Relaxed structures from a DFT study of N at the asymmetric 52.2° grain boundary (3 -4 0)/(2 -11 10) (Σ75) in fcc Rh

They can include metastable forms and reference structures, such as a clean host or a free molecule. Learned potentials proposed many of the starting structures, and made any amorphous part.

A form of the boundary (N8Rh234), relaxed in r2SCAN:
242
Lattice="9.6897 0 0.0029 2.2361 11.1804 -0.0002 4.9052 2.6619 30.8088" pbc="T T T"
Rh 3.547 0.263 0.197
Rh 4.289 3.987 0.207
Rh 5.024 7.713 0.186
Rh 0.935 0.784 0.569
Rh 1.678 4.507 0.57
Rh 2.421 8.24 0.567
Rh 8.013 1.304 0.945
Rh 9.502 8.758 0.936
Rh 8.761 5.029 0.958
Rh 5.413 1.829 1.335
Rh 6.153 5.557 1.328
Rh 6.892 9.276 1.323
Rh 2.799 2.35 1.709
Rh 3.532 6.077 1.705
Rh 4.281 9.805 1.706
Rh 9.873 2.87 2.095
Rh 10.619 6.596 2.08
Rh 11.362 10.327 2.086
Rh 7.27 3.4 2.479
Rh 8.008 7.116 2.455
Rh 8.756 10.847 2.45
Rh 5.388 7.637 2.835
Rh 6.145 11.374 2.845
Rh 4.657 3.923 2.851
Rh 1.298 0.718 3.224
Rh 2.039 4.429 3.232
Rh 2.786 8.166 3.228
Rh 8.379 1.229 3.597
Rh 9.127 4.958 3.618
Rh 9.867 8.673 3.585
Rh 5.785 1.757 3.998
Rh 6.524 5.497 4.001
Rh 7.252 9.191 3.966
Rh 4.643 9.739 4.347
Rh 3.166 2.283 4.378
Rh 3.894 5.987 4.385
Rh 10.228 2.791 4.775
Rh 11.001 6.511 4.755
Rh 11.744 10.236 4.775
Rh 8.399 7.053 5.124
Rh 9.112 10.741 5.076
Rh 7.647 3.34 5.182
Rh 5.033 3.844 5.474
Rh 5.752 7.573 5.474
Rh 6.526 11.269 5.468
Rh 1.691 0.64 5.886
Rh 2.394 4.341 5.901
Rh 3.168 8.112 5.871
Rh 8.765 1.124 6.211
Rh 10.295 8.588 6.225
Rh 9.494 4.901 6.308
Rh 7.642 9.118 6.631
Rh 6.258 1.717 6.655
Rh 6.93 5.475 6.664
Rh 5.05 9.663 6.948
Rh 3.477 2.239 7.024
Rh 4.295 5.883 7.076
Rh 10.418 2.689 7.489
Rh 11.398 6.466 7.479
Rh 9.568 10.555 7.642
Rh 8.823 7.034 7.763
Rh 12.336 10.603 7.81
N 5.035 1.866 8.087
N 5.88 6.273 8.09
Rh 6.827 11.172 8.198
Rh 8.065 3.828 8.351
Rh 3.682 8.002 8.429
Rh 2.638 4.172 8.648
Rh 6.429 7.994 8.7
Rh 8.385 1.316 8.783
Rh 10.874 8.696 8.813
Rh 2.303 1.575 9.274
N 11.384 5.712 9.277
Rh 5.567 4.971 9.487
Rh 4.813 10.125 9.487
Rh 5.973 2.238 9.697
N 7.575 5.016 9.821
Rh 9.571 5.565 9.978
Rh 8.642 10.76 9.985
Rh 8.839 8.159 10.098
Rh 9.89 2.83 10.213
Rh 12.318 11.282 10.386
Rh 3.26 6.057 10.472
Rh 12.662 8.692 10.71
Rh 3.775 3.285 10.783
Rh 6.386 11.824 10.907
Rh 7.066 6.566 11.105
Rh 6.708 9.216 11.085
Rh 7.527 3.806 11.289
Rh 7.89 1.211 11.409
Rh 10.454 9.734 11.548
Rh 10.809 7.115 11.72
Rh 11.219 4.434 11.821
Rh 11.598 1.751 11.915
Rh 4.507 10.288 12.106
Rh 5.186 4.975 12.241
Rh 4.863 7.613 12.164
Rh 5.632 2.314 12.413
Rh 8.254 10.832 12.584
Rh 8.565 8.16 12.711
Rh 8.982 5.528 12.819
Rh 9.371 2.86 12.897
Rh 11.955 11.372 13.073
Rh 12.696 6.078 13.307
Rh 12.341 8.723 13.264
Rh 3.38 3.393 13.412
Rh 6.003 11.93 13.579
Rh 6.367 9.274 13.737
Rh 6.726 6.597 13.81
Rh 7.108 3.956 13.926
Rh 7.482 1.287 14.079
Rh 10.091 9.814 14.234
Rh 10.835 4.501 14.443
Rh 10.467 7.163 14.358
Rh 11.203 1.837 14.581
Rh 13.823 10.372 14.755
Rh 4.877 5.037 14.91
Rh 4.504 7.702 14.85
Rh 5.255 2.387 15.08
Rh 7.865 10.908 15.249
Rh 8.231 8.251 15.358
Rh 8.609 5.589 15.452
Rh 8.975 2.931 15.562
Rh 11.585 11.453 15.73
Rh 11.963 8.803 15.901
Rh 12.336 6.138 15.96
Rh 3.017 3.467 16.056
Rh 5.637 12.003 16.229
Rh 6.005 9.339 16.367
Rh 6.373 6.677 16.452
Rh 6.749 4.026 16.577
Rh 9.358 12.553 16.731
Rh 9.732 9.884 16.885
Rh 10.114 7.243 17.001
Rh 10.473 4.566 17.074
Rh 10.837 1.91 17.231
Rh 13.461 10.446 17.398
Rh 4.499 5.117 17.547
Rh 4.144 7.762 17.503
Rh 4.885 2.468 17.738
Rh 7.469 10.98 17.914
Rh 7.858 8.312 17.992
Rh 8.275 5.68 18.1
Rh 8.586 3.008 18.226
Rh 11.208 11.526 18.398
Rh 11.977 6.227 18.647
Rh 11.654 8.865 18.569
Rh 12.333 3.552 18.704
Rh 5.242 12.089 18.895
Rh 5.621 9.406 18.99
Rh 6.031 6.725 19.09
Rh 6.386 4.106 19.263
Rh 8.95 12.629 19.401
Rh 9.313 10.034 19.522
Rh 10.132 4.624 19.725
Rh 9.774 7.274 19.705
Rh 10.454 2.016 19.904
Rh 13.065 10.555 20.028
Rh 4.178 5.148 20.1
Rh 13.58 7.783 20.338
Rh 4.522 2.558 20.424
Rh 6.95 11.01 20.597
Rh 8.002 5.681 20.712
Rh 8.198 3.08 20.825
Rh 7.269 8.275 20.833
N 9.265 8.824 20.99
Rh 10.867 11.602 21.114
Rh 12.027 3.715 21.323
Rh 11.273 8.869 21.323
N 5.456 8.128 21.534
Rh 14.537 12.264 21.536
Rh 5.967 5.144 21.997
Rh 8.455 12.524 22.028
Rh 10.411 5.846 22.11
Rh 14.202 9.668 22.163
Rh 13.158 5.838 22.381
Rh 8.775 10.012 22.459
Rh 10.013 2.668 22.613
N 10.96 7.567 22.72
N 11.805 11.974 22.724
Rh 4.504 3.237 23.001
Rh 8.017 6.806 23.048
Rh 7.272 3.285 23.168
Rh 5.442 7.373 23.332
Rh 6.422 11.151 23.322
Rh 12.545 7.957 23.734
Rh 13.363 11.601 23.787
Rh 11.79 4.177 23.862
Rh 9.91 8.365 24.147
Rh 9.198 4.721 24.179
Rh 10.582 12.123 24.155
Rh 7.346 8.939 24.503
Rh 6.545 5.251 24.585
Rh 8.075 12.716 24.599
Rh 13.672 5.728 24.939
Rh 14.446 9.499 24.909
Rh 15.149 13.2 24.924
Rh 10.314 2.571 25.343
Rh 11.088 6.267 25.336
Rh 11.807 9.996 25.336
Rh 9.193 10.5 25.628
Rh 7.728 3.099 25.734
Rh 8.441 6.787 25.687
Rh 5.096 3.604 26.035
Rh 6.612 11.048 26.036
Rh 5.839 7.329 26.056
Rh 12.946 7.853 26.426
Rh 13.674 11.557 26.432
Rh 12.197 4.1 26.463
Rh 9.588 4.649 26.844
Rh 10.316 8.343 26.81
Rh 11.055 12.083 26.813
Rh 6.973 5.167 27.226
Rh 7.713 8.882 27.193
Rh 8.461 12.61 27.213
Rh 14.054 5.674 27.582
Rh 14.801 9.411 27.579
Rh 15.542 13.122 27.587
Rh 10.695 2.466 27.966
Rh 11.452 6.203 27.975
Rh 12.183 9.917 27.96
Rh 9.57 10.44 28.332
Rh 8.084 2.993 28.36
Rh 8.832 6.724 28.355
Rh 5.478 3.513 28.724
Rh 6.221 7.244 28.731
Rh 6.967 10.97 28.715
Rh 12.559 4.035 29.105
Rh 13.308 7.762 29.106
Rh 14.041 11.49 29.101
Rh 9.948 4.564 29.487
Rh 10.687 8.283 29.483
Rh 11.427 12.011 29.475
Rh 7.338 5.082 29.874
Rh 8.079 8.811 29.852
Rh 8.827 12.536 29.865
Rh 14.419 5.599 30.244
Rh 15.162 9.332 30.241
Rh 15.905 13.055 30.241
Rh 11.816 6.127 30.624
Rh 12.551 9.853 30.603
Rh 13.294 13.577 30.613

A form of the boundary (N8Rh234), relaxed in r2SCAN:
242
Lattice="9.6897 0 -0.0011 2.2361 11.1804 0 4.6473 2.6228 30.7062" pbc="T T T"
Rh 3.545 0.264 0.203
Rh 4.288 3.982 0.207
Rh 5.022 7.713 0.199
Rh 0.934 0.788 0.577
Rh 1.677 4.507 0.568
Rh 2.421 8.237 0.565
Rh 8.013 1.302 0.94
Rh 9.504 8.757 0.928
Rh 8.76 5.032 0.96
Rh 5.41 1.829 1.332
Rh 6.148 5.554 1.321
Rh 6.89 9.28 1.323
Rh 2.801 2.35 1.723
Rh 3.529 6.069 1.704
Rh 4.28 9.811 1.712
Rh 9.871 2.868 2.097
Rh 10.62 6.59 2.084
Rh 11.366 10.324 2.084
Rh 8.754 10.841 2.444
Rh 7.259 3.397 2.464
Rh 8.01 7.125 2.451
Rh 5.38 7.641 2.833
Rh 4.664 3.917 2.866
Rh 6.14 11.376 2.861
Rh 1.304 0.725 3.243
Rh 2.044 4.423 3.234
Rh 2.79 8.161 3.228
Rh 8.375 1.216 3.587
Rh 9.126 4.961 3.611
Rh 9.869 8.678 3.585
Rh 5.772 1.729 3.972
Rh 6.524 5.513 3.97
Rh 7.242 9.201 3.968
Rh 3.178 2.293 4.412
Rh 3.903 5.976 4.387
Rh 4.645 9.759 4.356
Rh 10.994 6.509 4.75
Rh 10.24 2.785 4.788
Rh 11.748 10.231 4.76
Rh 7.689 3.307 5.129
Rh 8.401 7.065 5.115
Rh 9.097 10.75 5.069
Rh 5.051 3.833 5.548
Rh 5.743 7.58 5.459
Rh 6.522 11.313 5.537
Rh 1.699 0.682 5.94
Rh 2.397 4.325 5.89
Rh 3.156 8.118 5.862
Rh 8.764 1.065 6.202
Rh 10.285 8.596 6.232
Rh 9.504 4.915 6.314
Rh 7.596 9.11 6.63
Rh 6.917 5.562 6.704
Rh 6.187 1.641 6.788
N 6.759 3.531 6.812
Rh 5.041 9.647 6.948
Rh 4.272 5.958 7.065
Rh 3.6 2.235 7.151
Rh 10.287 2.698 7.492
Rh 11.344 6.472 7.474
Rh 9.496 10.533 7.629
Rh 12.249 10.432 7.682
Rh 8.795 7.029 7.78
N 5.835 6.25 8.173
Rh 6.772 11.198 8.182
Rh 7.91 3.833 8.44
Rh 3.615 8.018 8.43
Rh 2.548 4.224 8.532
Rh 8.297 1.291 8.732
Rh 6.364 7.981 8.71
N 4.341 3.266 8.838
Rh 10.741 8.655 8.839
Rh 2.13 1.52 9.216
N 11.222 5.695 9.265
Rh 5.432 4.885 9.446
Rh 5.874 2.148 9.544
Rh 4.708 10.132 9.454
Rh 9.418 5.479 9.971
Rh 8.511 10.73 9.951
Rh 8.7 8.087 10.115
Rh 9.709 2.851 10.175
Rh 12.175 11.244 10.316
Rh 3.097 6.058 10.457
Rh 3.631 3.208 10.715
Rh 12.542 8.677 10.689
Rh 6.267 11.774 10.85
Rh 7.39 3.893 11.13
Rh 6.919 6.513 11.071
Rh 6.578 9.172 11.064
Rh 7.755 1.213 11.344
Rh 10.315 9.704 11.506
Rh 10.675 7.105 11.695
Rh 11.106 4.404 11.777
Rh 11.457 1.717 11.864
Rh 4.723 7.599 12.134
Rh 4.381 10.268 12.072
Rh 5.077 4.958 12.177
Rh 5.515 2.293 12.352
Rh 8.127 10.811 12.539
Rh 8.819 5.502 12.692
Rh 8.442 8.153 12.707
Rh 9.209 2.849 12.827
Rh 11.814 11.357 13.016
Rh 12.205 8.704 13.236
Rh 12.566 6.051 13.251
Rh 3.243 3.369 13.371
Rh 5.877 11.913 13.531
Rh 6.587 6.58 13.747
Rh 6.239 9.257 13.709
Rh 6.98 3.927 13.841
Rh 7.348 1.274 14.021
Rh 9.956 9.795 14.198
Rh 10.329 7.143 14.318
Rh 10.698 4.483 14.376
Rh 11.066 1.819 14.519
Rh 13.689 10.359 14.685
Rh 4.741 5.007 14.84
Rh 4.371 7.684 14.811
Rh 5.124 2.373 15.022
Rh 7.729 10.893 15.206
Rh 8.093 8.234 15.34
Rh 8.476 5.57 15.367
Rh 8.841 2.911 15.5
Rh 11.445 11.431 15.684
Rh 12.198 6.12 15.896
Rh 11.829 8.797 15.867
Rh 2.881 3.445 16.022
Rh 5.503 11.985 16.187
Rh 5.871 9.321 16.331
Rh 6.241 6.661 16.389
Rh 6.614 4.009 16.508
Rh 9.221 12.53 16.686
Rh 9.59 9.877 16.866
Rh 10.331 4.547 16.997
Rh 9.982 7.224 16.959
Rh 10.693 1.891 17.176
Rh 13.327 10.435 17.336
Rh 4.365 5.1 17.471
Rh 4.003 7.753 17.456
Rh 4.756 2.446 17.691
Rh 7.361 10.955 17.88
Rh 8.128 5.65 18
Rh 7.751 8.302 18.014
Rh 8.442 2.993 18.168
Rh 11.054 11.511 18.355
Rh 11.492 8.845 18.53
Rh 12.188 3.535 18.635
Rh 11.847 6.205 18.573
Rh 5.113 12.087 18.843
Rh 5.463 9.4 18.93
Rh 5.895 6.699 19.012
Rh 6.254 4.1 19.201
Rh 8.814 12.591 19.363
Rh 9.992 4.632 19.643
Rh 9.651 7.291 19.636
Rh 9.18 9.911 19.577
Rh 10.302 2.03 19.857
Rh 4.027 5.127 20.018
Rh 12.938 10.596 19.992
Rh 13.473 7.746 20.25
Rh 4.394 2.56 20.39
Rh 6.861 10.953 20.531
Rh 7.87 5.717 20.592
Rh 7.152 8.324 20.736
Rh 8.058 3.074 20.756
Rh 10.695 11.656 21.163
Rh 11.861 3.672 21.253
Rh 11.138 8.919 21.26
N 5.347 8.109 21.441
Rh 14.44 12.284 21.491
Rh 5.828 5.149 21.868
N 12.229 10.537 21.868
Rh 10.205 5.823 21.996
Rh 8.272 12.513 21.975
Rh 14.022 9.58 22.174
Rh 12.955 5.786 22.277
Rh 8.659 9.97 22.267
Rh 9.797 2.606 22.524
N 10.734 7.554 22.534
Rh 7.775 6.775 22.927
Rh 4.321 3.372 23.025
Rh 7.073 3.271 23.078
Rh 5.226 7.332 23.233
Rh 6.283 11.106 23.214
Rh 12.297 7.846 23.642
Rh 12.97 11.569 23.556
Rh 11.529 4.157 23.759
N 9.81 10.273 23.895
Rh 10.383 12.163 23.919
Rh 9.652 8.242 24.003
Rh 8.974 4.694 24.076
Rh 7.065 8.889 24.393
Rh 6.284 5.208 24.475
Rh 7.805 12.739 24.504
Rh 13.413 5.686 24.845
Rh 14.173 9.478 24.817
Rh 14.87 13.122 24.767
Rh 10.048 2.49 25.17
Rh 10.826 6.223 25.248
Rh 11.519 9.971 25.158
Rh 7.473 3.053 25.638
Rh 8.169 6.739 25.592
Rh 8.88 10.496 25.577
Rh 4.822 3.573 25.947
Rh 6.33 11.019 25.919
Rh 5.575 7.294 25.957
Rh 12.666 7.828 26.32
Rh 13.391 11.511 26.295
Rh 11.924 4.045 26.351
Rh 9.328 4.603 26.738
Rh 10.046 8.29 26.737
Rh 10.798 12.075 26.734
Rh 6.701 5.126 27.121
Rh 7.444 8.843 27.096
Rh 8.195 12.588 27.119
Rh 13.78 5.643 27.479
Rh 14.525 9.381 27.473
Rh 15.266 13.079 27.464
Rh 10.429 2.428 27.846
Rh 11.905 9.887 27.841
Rh 11.189 6.162 27.874
Rh 9.31 10.407 28.243
Rh 7.816 2.963 28.263
Rh 8.559 6.679 28.256
Rh 5.204 3.48 28.623
Rh 5.95 7.214 28.622
Rh 6.699 10.935 28.61
Rh 12.289 3.992 28.995
Rh 13.041 7.735 29.003
Rh 13.769 11.454 28.984
Rh 9.68 4.524 29.384
Rh 10.422 8.25 29.385
Rh 11.159 11.975 29.375
Rh 7.81 8.772 29.747
Rh 7.066 5.047 29.779
Rh 8.557 12.502 29.767
Rh 14.149 5.567 30.141
Rh 14.893 9.297 30.139
Rh 15.636 13.016 30.129
Rh 11.547 6.09 30.508
Rh 12.282 9.822 30.5
Rh 13.025 13.54 30.504

The guest in the perfect crystal (NRh144), relaxed in r2SCAN:
145
Lattice="13.9644 0 0 0.2586 13.962 0 6.465 -7.1031 10.1367" pbc="T T T"
Rh 14.185 13.918 0.007
Rh 9.051 12.504 0.146
Rh 11.625 13.228 0.074
Rh 6.467 11.773 0.215
Rh 3.878 11.048 0.285
Rh 12.669 9.595 0.425
Rh 1.291 10.318 0.355
Rh 10.084 8.868 0.495
Rh 4.921 7.423 0.639
Rh 7.502 8.143 0.563
Rh 2.336 6.699 0.716
Rh 11.113 5.238 0.849
Rh 13.697 5.967 0.786
Rh 8.535 4.503 0.919
Rh 5.965 3.775 0.985
Rh 3.431 3.07 1.127
Rh 12.137 1.583 1.197
Rh 14.671 2.304 1.201
Rh 6.989 0.124 1.345
Rh 9.567 0.858 1.273
Rh 4.405 -0.605 1.421
Rh 2.061 12.624 1.491
Rh 10.858 11.178 1.623
Rh 13.44 11.898 1.557
Rh 8.275 10.452 1.693
Rh 3.104 9 1.834
Rh 5.689 9.726 1.762
Rh 14.481 8.276 1.907
Rh 9.31 6.816 2.042
Rh 11.895 7.546 1.973
Rh 6.729 6.09 2.116
Rh 4.143 5.373 2.191
Rh 12.921 3.915 2.33
Rh 15.509 4.667 2.299
Rh 10.341 3.176 2.396
Rh 5.183 1.706 2.546
Rh 7.763 2.445 2.469
Rh 13.958 0.247 2.686
Rh 2.593 0.961 2.656
Rh 8.792 -1.196 2.819
Rh 11.373 -0.469 2.752
Rh 6.207 -1.925 2.888
Rh 15.257 10.579 3.031
Rh 3.879 11.307 2.963
Rh 12.671 9.853 3.102
Rh 7.496 8.4 3.239
Rh 10.087 9.127 3.171
Rh 4.915 7.673 3.313
Rh 16.295 6.953 3.389
Rh 11.119 5.487 3.521
Rh 13.702 6.224 3.459
Rh 8.535 4.758 3.591
Rh 3.361 3.302 3.749
Rh 5.95 4.03 3.665
Rh 14.741 2.577 3.818
Rh 9.569 1.12 3.945
Rh 12.152 1.849 3.874
Rh 6.985 0.392 4.015
Rh 4.401 -0.343 4.093
Rh 13.187 -1.796 4.229
Rh 15.77 -1.074 4.163
Rh 10.606 -2.522 4.293
Rh 5.686 9.986 4.433
Rh 8.275 10.713 4.356
Rh 17.066 9.256 4.508
Rh 11.897 7.798 4.646
Rh 14.482 8.528 4.582
Rh 9.308 7.069 4.708
Rh 6.722 6.34 4.784
Rh 15.518 4.89 4.941
Rh 4.139 5.619 4.864
Rh 12.929 4.161 5.003
Rh 7.76 2.703 5.14
Rh 10.344 3.431 5.067
Rh 5.175 1.973 5.216
Rh 16.551 1.246 5.293
Rh 11.381 -0.207 5.42
Rh 13.962 0.519 5.356
Rh 8.797 -0.929 5.486
Rh 17.582 -2.395 5.634
Rh 6.202 -1.659 5.556
Rh 14.998 -3.123 5.704
Rh 12.416 -3.852 5.775
Rh 10.085 9.382 5.831
Rh 7.501 8.657 5.9
Rh 4.911 7.929 5.984
Rh 13.707 6.472 6.128
Rh 16.291 7.201 6.058
Rh 11.124 5.735 6.19
Rh 5.946 4.286 6.335
Rh 8.531 5.006 6.26
Rh 17.329 3.559 6.41
Rh 12.154 2.106 6.546
Rh 14.739 2.832 6.478
Rh 9.568 1.38 6.618
Rh 6.983 0.652 6.686
Rh 15.775 -0.807 6.83
Rh 18.361 -0.078 6.761
Rh 13.194 -1.534 6.897
Rh 8.01 -2.964 6.993
Rh 10.609 -2.25 6.963
Rh 5.42 -3.709 7.103
Rh 16.804 -4.448 7.18
Rh 9.317 7.292 7.35
Rh 11.905 8.044 7.319
Rh 14.485 8.783 7.252
Rh 18.097 5.869 7.533
Rh 6.718 6.586 7.458
Rh 15.516 5.143 7.607
Rh 10.345 3.683 7.742
Rh 12.931 4.413 7.676
Rh 7.757 2.959 7.815
Rh 5.172 2.233 7.886
Rh 13.968 0.781 8.025
Rh 16.551 1.507 7.956
Rh 11.386 0.061 8.092
Rh 6.198 -1.398 8.228
Rh 8.801 -0.665 8.157
Rh 17.578 -2.127 8.304
Rh 9.896 -4.307 8.448
Rh 15 -2.861 8.376
Rh 7.172 -5.073 8.522
Rh 12.431 -3.586 8.452
Rh 18.602 -5.778 8.664
Rh 16.291 7.456 8.73
Rh 13.713 6.721 8.8
Rh 8.526 5.26 8.933
Rh 11.128 5.992 8.863
Rh 19.905 4.536 9.01
Rh 17.324 3.816 9.086
Rh 12.156 2.364 9.224
Rh 14.741 3.091 9.154
Rh 9.57 1.641 9.294
Rh 18.359 0.186 9.433
Rh 6.984 0.911 9.364
Rh 15.775 -0.545 9.503
Rh 10.641 -1.959 9.642
Rh 13.201 -1.269 9.574
Rh 7.993 -2.635 9.709
Rh 19.343 -3.44 9.785
Rh 14.234 -4.918 9.929
N 8.534 -4.553 9.893
Rh 16.798 -4.188 9.857
Rh 11.689 -5.667 10.001
Rh 9.075 -6.471 10.077

The guest in the perfect crystal (NRh144), relaxed in r2SCAN:
145
Lattice="13.9644 0 0 0.2586 13.962 0 6.465 -7.1031 10.1367" pbc="T T T"
Rh 14.087 13.795 0.019
Rh 9.038 12.498 0.146
Rh 11.588 13.215 0.075
Rh 6.469 11.767 0.216
Rh 3.878 11.049 0.283
Rh 12.666 9.579 0.427
Rh 1.289 10.319 0.354
Rh 10.083 8.86 0.497
Rh 4.915 7.414 0.634
Rh 7.499 8.138 0.561
Rh 2.333 6.694 0.712
Rh 13.709 5.958 0.781
Rh 8.533 4.504 0.917
Rh 11.114 5.235 0.85
Rh 5.96 3.776 0.987
Rh 3.385 3.066 1.064
Rh 12.128 1.596 1.204
Rh 6.994 0.129 1.345
Rh 9.564 0.858 1.27
Rh 14.709 2.454 1.291
Rh 4.433 -0.623 1.436
Rh 2.072 12.615 1.499
Rh 10.851 11.169 1.627
Rh 13.427 11.865 1.579
Rh 8.275 10.448 1.693
Rh 3.103 8.998 1.833
Rh 5.688 9.722 1.76
Rh 14.481 8.268 1.906
Rh 9.309 6.813 2.044
Rh 11.895 7.539 1.978
Rh 6.723 6.086 2.113
Rh 4.143 5.366 2.189
Rh 15.53 4.676 2.284
Rh 10.34 3.182 2.399
Rh 12.9 3.936 2.352
Rh 5.175 1.717 2.536
Rh 7.761 2.448 2.466
Rh 2.597 0.981 2.633
Rh 11.377 -0.469 2.748
Rh 13.96 0.25 2.703
Rh 8.795 -1.196 2.82
Rh 6.221 -1.931 2.895
Rh 15.253 10.574 3.037
Rh 3.883 11.307 2.962
Rh 12.665 9.837 3.113
Rh 7.497 8.398 3.225
Rh 10.087 9.122 3.172
Rh 4.912 7.671 3.311
Rh 16.297 6.959 3.393
Rh 11.108 5.497 3.533
Rh 13.704 6.226 3.463
Rh 8.532 4.757 3.591
Rh 3.362 3.305 3.737
Rh 5.949 4.031 3.663
Rh 9.571 1.124 3.941
Rh 12.154 1.849 3.875
Rh 14.741 2.584 3.854
Rh 6.987 0.393 4.013
Rh 4.404 -0.341 4.087
Rh 13.185 -1.802 4.232
Rh 15.772 -1.066 4.156
Rh 10.605 -2.524 4.297
Rh 5.685 9.986 4.426
Rh 8.283 10.712 4.358
Rh 17.067 9.261 4.508
Rh 14.482 8.528 4.583
Rh 9.303 7.073 4.715
Rh 11.892 7.795 4.657
Rh 6.721 6.342 4.779
Rh 15.519 4.896 4.943
Rh 4.138 5.616 4.862
Rh 12.928 4.165 5.011
Rh 7.759 2.702 5.138
Rh 10.343 3.43 5.07
Rh 5.174 1.974 5.211
Rh 16.553 1.246 5.29
Rh 11.38 -0.207 5.422
Rh 13.965 0.519 5.36
Rh 8.8 -0.923 5.48
Rh 17.573 -2.384 5.625
Rh 6.207 -1.656 5.555
Rh 14.998 -3.12 5.708
Rh 12.414 -3.849 5.778
Rh 10.086 9.386 5.847
Rh 7.497 8.657 5.867
Rh 4.913 7.931 5.985
Rh 13.708 6.474 6.132
Rh 16.292 7.202 6.06
Rh 11.124 5.738 6.197
Rh 5.946 4.278 6.332
Rh 8.533 5.01 6.263
Rh 17.328 3.557 6.41
Rh 12.154 2.104 6.548
Rh 14.746 2.83 6.493
Rh 9.569 1.378 6.617
Rh 6.985 0.649 6.687
Rh 15.773 -0.808 6.831
Rh 4.396 -0.084 6.756
Rh 13.188 -1.534 6.899
Rh 8.03 -2.952 7.009
Rh 10.607 -2.255 6.967
Rh 5.4 -3.692 7.08
Rh 16.803 -4.442 7.178
Rh 11.899 8.056 7.327
Rh 14.484 8.786 7.253
Rh 6.72 6.583 7.441
Rh 9.319 7.316 7.372
Rh 18.102 5.87 7.536
Rh 15.517 5.142 7.608
Rh 10.35 3.682 7.741
Rh 12.943 4.405 7.673
Rh 7.755 2.951 7.81
Rh 19.131 2.214 7.881
Rh 13.964 0.775 8.026
Rh 16.551 1.5 7.958
Rh 11.38 0.052 8.098
Rh 6.209 -1.404 8.237
Rh 8.797 -0.669 8.163
Rh 17.58 -2.129 8.303
Rh 7.209 -4.944 8.407
Rh 12.424 -3.587 8.449
Rh 14.998 -2.859 8.379
Rh 9.851 -4.299 8.513
Rh 18.593 -5.768 8.652
Rh 16.287 7.458 8.732
Rh 13.718 6.727 8.801
Rh 8.537 5.249 8.925
Rh 11.157 5.972 8.853
Rh 19.892 4.497 8.995
Rh 17.317 3.806 9.082
Rh 12.153 2.359 9.223
Rh 14.74 3.086 9.16
Rh 9.568 1.634 9.294
Rh 18.36 0.176 9.435
Rh 6.983 0.905 9.366
Rh 15.776 -0.549 9.504
Rh 10.609 -1.997 9.646
Rh 13.191 -1.273 9.574
Rh 8.032 -2.702 9.716
Rh 19.375 -3.441 9.786
Rh 14.241 -4.911 9.927
Rh 16.81 -4.183 9.857
N 7.499 -5.831 10.018
Rh 11.69 -5.634 9.999
Rh 9.255 -6.445 10.076
